Relaxed point defects in Fe2Pd (Fd-3m)

Each is one defect in a periodic cell, named by the atoms that it adds and removes. Nearby atoms may have rearranged, and its site needn't be the most stable one. Unless it was free, the lattice is the bulk crystal's, which may come from another functional.

One Fe vacancy (Fe31Pd16, net moment 92.6 μB), relaxed in r2SCAN:
47
Lattice="6.7918 0 -6.7918 -6.7918 -6.7918 0 0 6.7918 -6.7918" pbc="T T T"
Fe 5.2 5.2 -13.487
Pd 2.494 2.494 -11.09
Pd -0.862 -0.862 -11.003
Fe 1.701 -1.692 -10.182
Fe -1.692 1.701 -10.182
Pd 0.836 0.836 -9.356
Pd 4.221 4.221 -9.363
Fe 1.701 -3.39 -8.484
Fe 0.003 -1.697 -8.489
Fe -1.697 0.003 -8.489
Fe -3.39 1.701 -8.484
Fe 3.39 1.692 -8.493
Fe 1.692 3.39 -8.493
Fe 5.2 0.097 -8.384
Fe 0.097 5.2 -8.384
Pd -0.862 -4.211 -7.654
Pd -4.211 -0.862 -7.654
Pd 2.564 -0.836 -7.628
Pd -0.836 2.564 -7.628
Fe -1.697 -1.697 -6.789
Fe 0 0 -6.792
Fe 1.697 1.697 -6.795
Fe 3.396 3.396 -6.792
Pd 0.836 -2.564 -5.956
Pd -2.564 0.836 -5.956
Pd 4.211 0.862 -5.93
Pd 0.862 4.211 -5.93
Fe -0.097 -5.2 -5.2
Fe -5.2 -0.097 -5.2
Fe -1.692 -3.39 -5.09
Fe -3.39 -1.692 -5.09
Fe 3.39 -1.701 -5.1
Fe 1.697 -0.003 -5.095
Fe -0.003 1.697 -5.095
Fe -1.701 3.39 -5.1
Pd -4.221 -4.221 -4.221
Pd -0.836 -0.836 -4.228
Fe 0 -3.396 -3.396
Fe 1.692 -1.701 -3.402
Fe -3.396 0 -3.396
Fe 3.396 0 -3.396
Fe -1.701 1.692 -3.402
Fe 0 3.396 -3.396
Pd 0.862 0.862 -2.581
Pd -2.494 -2.494 -2.494
Fe -5.2 -5.2 -0.097
Fe -3.396 -3.396 0

One Pd vacancy (Fe32Pd15, net moment 94.8 μB), relaxed in r2SCAN:
47
Lattice="6.7918 0 -6.7918 -6.7918 -6.7918 0 0 6.7918 -6.7918" pbc="T T T"
Fe 1.705 0.011 -11.882
Fe 0.028 1.703 -11.879
Fe 3.495 4.956 -11.771
Pd -0.832 -0.814 -11.019
Fe 2.471 2.514 -11.002
Fe 4.992 1.81 -10.299
Fe 6.685 3.502 -10.303
Fe -1.693 1.696 -10.185
Fe 0.028 3.391 -10.192
Pd 0.884 0.816 -9.305
Pd 4.226 4.25 -9.31
Fe 0.007 -1.709 -8.481
Fe -1.691 -0.002 -8.487
Fe 3.406 1.704 -8.505
Fe 1.705 3.393 -8.5
Pd -0.857 -4.232 -7.657
Pd -4.26 -0.823 -7.666
Pd -0.832 2.53 -7.675
Pd 2.618 -0.905 -7.584
Fe 1.698 -5.085 -6.782
Fe -3.387 -3.397 -6.788
Fe -1.692 -1.698 -6.791
Fe 0.007 -0.008 -6.779
Fe 6.777 -0.002 -6.798
Fe 1.708 1.69 -6.786
Fe -3.297 3.282 -6.653
Fe -1.583 4.964 -6.661
Pd 0.897 4.261 -5.958
Pd 0.871 -2.557 -5.932
Pd -2.566 0.821 -5.947
Pd 4.262 0.841 -5.923
Fe -0.107 1.814 -5.199
Fe -1.689 -3.393 -5.095
Fe -3.387 -1.701 -5.092
Fe 1.706 -0.001 -5.097
Pd -4.26 -4.231 -4.258
Pd -0.857 -0.832 -4.257
Fe -3.394 -6.78 -3.396
Fe -5.084 -1.703 -3.387
Fe 1.698 -1.707 -3.404
Fe -3.386 0.016 -3.401
Pd 0.797 0.906 -2.603
Pd -2.53 -2.566 -2.538
Fe -3.394 -5.093 -1.709
Fe -5.086 -3.391 -1.696
Fe -0.015 -1.691 -1.695
Fe -1.696 -0.004 -1.693
